Relaxed crystal structures

Th3Sb4 (I-43d), relaxed in r2SCANh:
{"group": "I-43d", "cell": {"a": 9.448}, "sites": [["Th", "12a", 0.375, 0, 0.25], ["Sb", "16c", 0.0791, 0.0791, 0.0791]]}

Ac4Si3 (I-43d), relaxed in HSE06:
{"group": "I-43d", "cell": {"a": 9.722}, "sites": [["Si", "12a", 0.375, 0, 0.25], ["Ac", "16c", 0.0637, 0.0637, 0.0637]]}

Ce3N4 (I-43d), relaxed in HSE06:
{"group": "I-43d", "cell": {"a": 7.353}, "sites": [["Ce", "12a", 0.375, 0, 0.25], ["N", "16c", 0.052, 0.052, 0.052]]}

Th3As4 (Pnma), relaxed in HSE06:
{"group": "Pnma", "cell": {"a": 11.738, "b": 4.237, "c": 15.12}, "sites": [["Th", "4c", 0.7384, 0.25, 0.6615], ["Th", "4c", 0.4338, 0.25, 0.1045], ["Th", "4c", 0.394, 0.25, 0.5984], ["As", "4c", 0.2231, 0.25, 0.2016], ["As", "4c", 0.1669, 0.25, 0.4806], ["As", "4c", 0.4964, 0.25, 0.7807], ["As", "4c", 0.4281, 0.25, 0.404]]}

Th3As4 (P4/nmm), relaxed in HSE06:
{"group": "P4/nmm", "origin": 2, "cell": {"a": 4.177, "c": 20.814}, "sites": [["As", "2a", 0.75, 0.25, 0], ["Th", "2c", 0.25, 0.25, 0.1125], ["As", "2c", 0.25, 0.25, 0.2789], ["Th", "2c", 0.25, 0.25, 0.4295], ["As", "2c", 0.25, 0.25, 0.5733], ["Th", "2c", 0.25, 0.25, 0.7163], ["As", "2c", 0.25, 0.25, 0.8547]]}
